Relaxed crystal structures

Li2ZnSnSe4 (Pc), relaxed in HSEsol:
{"group": "Pn", "cell": {"a": 6.667, "b": 7.005, "c": 8.301, "beta": 89.95}, "sites": [["Li", "2a", 0, 0.334, 0.25], ["Li", "2a", -0.0023, 0.8405, 0.5054], ["Zn", "2a", 0.0018, 0.3249, 0.755], ["Sn", "2a", 0.0017, 0.8268, 0.0029], ["Se", "2a", 0.3798, 0.3445, 0.2548], ["Se", "2a", 0.3694, 0.3288, 0.7543], ["Se", "2a", 0.3801, 0.8177, 0.0065], ["Se", "2a", 0.3786, 0.8333, 0.4977]]}

Zn2P2Se6 (R-3), relaxed in HSEsol:
{"group": "R-3", "cell": {"a": 6.237, "c": 20.556}, "sites": [["Zn", "6c", 0, 0, 0.1674], ["P", "6c", 0, 0, 0.4465], ["Se", "18f", 0.3316, 0.0033, 0.0857]]}

ZnInGaSe4 (I-4), relaxed in HSEsol:
{"group": "I-4", "cell": {"a": 5.687, "c": 10.928}, "sites": [["Zn", "2a", 0, 0, 0], ["In", "2b", 0, 0, 0.5], ["Ga", "2c", 0, 0.5, 0.25], ["Se", "8g", 0.2477, 0.233, 0.138]]}

Li2ZnGeSe4 (Pc), relaxed in HSEsol:
{"group": "Pn", "cell": {"a": 6.531, "b": 6.827, "c": 8.201, "beta": 89.76}, "sites": [["Li", "2a", 0, 0.3282, 0.25], ["Li", "2a", 0.9935, 0.8452, 0.5078], ["Zn", "2a", 0.0009, 0.3198, 0.7587], ["Ge", "2a", 0.0004, 0.8229, 0.0058], ["Se", "2a", 0.3845, 0.3384, 0.2708], ["Se", "2a", 0.3756, 0.3243, 0.7441], ["Se", "2a", 0.3601, 0.81, 0.0076], ["Se", "2a", 0.3826, 0.8525, 0.5011]]}

ZnGa2Se4 (I-42m), relaxed in HSEsol:
{"group": "I-42m", "cell": {"a": 5.409, "c": 11.165}, "sites": [["Zn", "2a", 0, 0, 0], ["Ga", "4d", 0, 0.5, 0.25], ["Se", "8i", 0.2679, 0.2679, 0.1191]]}
